Relaxed structures from a DFT study of a single Ir adatom on two layers of pseudomorphic Rh on Ir(111)

They can include metastable forms and reference structures, such as a clean host or a free molecule. Learned potentials proposed many of the starting structures, and made any amorphous part.

A clean slab (Ir48Rh32, net moment 8 μB), relaxed in r2SCAN+rVV10 with the first 32 atoms held:
80
Lattice="10.8442 0 0 5.4221 9.3913 0 0 0 24.4" pbc="T T F"
Ir 1.355 0.782 2
Ir 4.066 0.782 2
Ir 6.777 0.782 2
Ir 9.489 0.782 2
Ir 2.711 3.13 2
Ir 5.422 3.13 2
Ir 8.133 3.13 2
Ir 10.844 3.13 2
Ir 4.066 5.478 2
Ir 6.777 5.478 2
Ir 9.489 5.478 2
Ir 12.2 5.478 2
Ir 5.422 7.826 2
Ir 8.133 7.826 2
Ir 10.844 7.826 2
Ir 13.555 7.826 2
Ir 2.711 1.565 4.214
Ir 5.422 1.565 4.214
Ir 8.133 1.565 4.214
Ir 10.844 1.565 4.214
Ir 4.066 3.913 4.214
Ir 6.777 3.913 4.214
Ir 9.489 3.913 4.214
Ir 12.2 3.913 4.214
Ir 5.422 6.261 4.214
Ir 8.133 6.261 4.214
Ir 10.844 6.261 4.214
Ir 13.555 6.261 4.214
Ir 6.777 8.608 4.214
Ir 9.489 8.608 4.214
Ir 12.2 8.608 4.214
Ir 14.911 8.608 4.214
Ir 0 0 6.407
Ir 2.711 0 6.407
Ir 5.422 0 6.407
Ir 8.133 0 6.407
Ir 1.355 2.348 6.407
Ir 4.066 2.348 6.407
Ir 6.777 2.348 6.407
Ir 9.489 2.348 6.407
Ir 2.711 4.695 6.407
Ir 5.422 4.695 6.407
Ir 8.133 4.695 6.407
Ir 10.844 4.695 6.407
Ir 4.066 7.043 6.407
Ir 6.777 7.043 6.407
Ir 9.489 7.043 6.407
Ir 12.2 7.043 6.407
Rh 1.355 0.782 8.594
Rh 4.066 0.782 8.594
Rh 6.777 0.782 8.594
Rh 9.489 0.782 8.594
Rh 2.711 3.13 8.594
Rh 5.422 3.13 8.594
Rh 8.133 3.13 8.594
Rh 10.844 3.13 8.594
Rh 4.066 5.478 8.594
Rh 6.777 5.478 8.594
Rh 9.489 5.478 8.594
Rh 12.2 5.478 8.594
Rh 5.422 7.826 8.594
Rh 8.133 7.826 8.594
Rh 10.844 7.826 8.594
Rh 13.555 7.826 8.594
Rh 2.711 1.565 10.738
Rh 5.422 1.565 10.738
Rh 8.133 1.565 10.738
Rh 10.844 1.565 10.738
Rh 4.066 3.913 10.738
Rh 6.777 3.913 10.738
Rh 9.489 3.913 10.738
Rh 12.2 3.913 10.738
Rh 5.422 6.261 10.738
Rh 8.133 6.261 10.738
Rh 10.844 6.261 10.738
Rh 13.555 6.261 10.738
Rh 6.777 8.608 10.738
Rh 9.489 8.608 10.738
Rh 12.2 8.608 10.738
Rh 14.911 8.608 10.738

A clean slab (Ir48Rh32), relaxed in PBEsol with the first 32 atoms held:
80
Lattice="10.834 0 0 5.417 9.3825 0 0 0 24.3771" pbc="T T F"
Ir 1.354 0.782 1.998
Ir 4.063 0.782 1.998
Ir 6.771 0.782 1.998
Ir 9.48 0.782 1.998
Ir 2.708 3.127 1.998
Ir 5.417 3.127 1.998
Ir 8.125 3.127 1.998
Ir 10.834 3.127 1.998
Ir 4.063 5.473 1.998
Ir 6.771 5.473 1.998
Ir 9.48 5.473 1.998
Ir 12.188 5.473 1.998
Ir 5.417 7.819 1.998
Ir 8.125 7.819 1.998
Ir 10.834 7.819 1.998
Ir 13.542 7.819 1.998
Ir 2.708 1.563 4.21
Ir 5.417 1.563 4.21
Ir 8.125 1.563 4.21
Ir 10.834 1.563 4.21
Ir 4.063 3.909 4.21
Ir 6.771 3.909 4.21
Ir 9.48 3.909 4.21
Ir 12.188 3.909 4.21
Ir 5.417 6.255 4.21
Ir 8.125 6.255 4.21
Ir 10.834 6.255 4.21
Ir 13.542 6.255 4.21
Ir 6.771 8.6 4.21
Ir 9.48 8.6 4.21
Ir 12.188 8.6 4.21
Ir 14.897 8.6 4.21
Ir 0 0 6.401
Ir 2.708 0 6.401
Ir 5.417 0 6.401
Ir 8.125 0 6.401
Ir 1.354 2.345 6.401
Ir 4.063 2.345 6.401
Ir 6.771 2.345 6.401
Ir 9.48 2.345 6.401
Ir 2.708 4.691 6.401
Ir 5.417 4.691 6.401
Ir 8.125 4.691 6.401
Ir 10.834 4.691 6.401
Ir 4.063 7.037 6.401
Ir 6.771 7.037 6.401
Ir 9.48 7.037 6.401
Ir 12.188 7.037 6.401
Rh 1.354 0.782 8.583
Rh 4.063 0.782 8.583
Rh 6.771 0.782 8.583
Rh 9.48 0.782 8.583
Rh 2.708 3.127 8.583
Rh 5.417 3.127 8.583
Rh 8.125 3.127 8.583
Rh 10.834 3.127 8.583
Rh 4.063 5.473 8.583
Rh 6.771 5.473 8.583
Rh 9.48 5.473 8.583
Rh 12.188 5.473 8.583
Rh 5.417 7.819 8.583
Rh 8.125 7.819 8.583
Rh 10.834 7.819 8.583
Rh 13.542 7.819 8.583
Rh 2.708 1.563 10.714
Rh 5.417 1.563 10.714
Rh 8.125 1.563 10.714
Rh 10.834 1.563 10.714
Rh 4.063 3.909 10.714
Rh 6.771 3.909 10.714
Rh 9.48 3.909 10.714
Rh 12.188 3.909 10.714
Rh 5.417 6.255 10.714
Rh 8.125 6.255 10.714
Rh 10.834 6.255 10.714
Rh 13.542 6.255 10.714
Rh 6.771 8.6 10.714
Rh 9.48 8.6 10.714
Rh 12.188 8.6 10.714
Rh 14.897 8.6 10.714

A clean slab (Ir48Rh32), relaxed in RPBE with the first 32 atoms held:
80
Lattice="10.9924 0 0 5.4962 9.5197 0 0 0 24.7336" pbc="T T F"
Ir 1.374 0.793 2.027
Ir 4.122 0.793 2.027
Ir 6.87 0.793 2.027
Ir 9.618 0.793 2.027
Ir 2.748 3.173 2.027
Ir 5.496 3.173 2.027
Ir 8.244 3.173 2.027
Ir 10.992 3.173 2.027
Ir 4.122 5.553 2.027
Ir 6.87 5.553 2.027
Ir 9.618 5.553 2.027
Ir 12.366 5.553 2.027
Ir 5.496 7.933 2.027
Ir 8.244 7.933 2.027
Ir 10.992 7.933 2.027
Ir 13.74 7.933 2.027
Ir 2.748 1.586 4.271
Ir 5.496 1.586 4.271
Ir 8.244 1.586 4.271
Ir 10.992 1.586 4.271
Ir 4.122 3.966 4.271
Ir 6.87 3.966 4.271
Ir 9.618 3.966 4.271
Ir 12.366 3.966 4.271
Ir 5.496 6.346 4.271
Ir 8.244 6.346 4.271
Ir 10.992 6.346 4.271
Ir 13.74 6.346 4.271
Ir 6.87 8.726 4.271
Ir 9.618 8.726 4.271
Ir 12.366 8.726 4.271
Ir 15.114 8.726 4.271
Ir 0 0 6.493
Ir 2.748 0 6.493
Ir 5.496 0 6.493
Ir 8.244 0 6.493
Ir 1.374 2.38 6.493
Ir 4.122 2.38 6.493
Ir 6.87 2.38 6.493
Ir 9.618 2.38 6.493
Ir 2.748 4.76 6.493
Ir 5.496 4.76 6.493
Ir 8.244 4.76 6.493
Ir 10.992 4.76 6.493
Ir 4.122 7.14 6.493
Ir 6.87 7.14 6.493
Ir 9.618 7.14 6.493
Ir 12.366 7.14 6.493
Rh 1.374 0.793 8.713
Rh 4.122 0.793 8.713
Rh 6.87 0.793 8.713
Rh 9.618 0.793 8.713
Rh 2.748 3.173 8.713
Rh 5.496 3.173 8.713
Rh 8.244 3.173 8.713
Rh 10.992 3.173 8.713
Rh 4.122 5.553 8.713
Rh 6.87 5.553 8.713
Rh 9.618 5.553 8.713
Rh 12.366 5.553 8.713
Rh 5.496 7.933 8.713
Rh 8.244 7.933 8.713
Rh 10.992 7.933 8.713
Rh 13.74 7.933 8.713
Rh 2.748 1.586 10.895
Rh 5.496 1.586 10.895
Rh 8.244 1.586 10.895
Rh 10.992 1.586 10.895
Rh 4.122 3.966 10.895
Rh 6.87 3.966 10.895
Rh 9.618 3.966 10.895
Rh 12.366 3.966 10.895
Rh 5.496 6.346 10.895
Rh 8.244 6.346 10.895
Rh 10.992 6.346 10.895
Rh 13.74 6.346 10.895
Rh 6.87 8.726 10.895
Rh 9.618 8.726 10.895
Rh 12.366 8.726 10.895
Rh 15.114 8.726 10.895
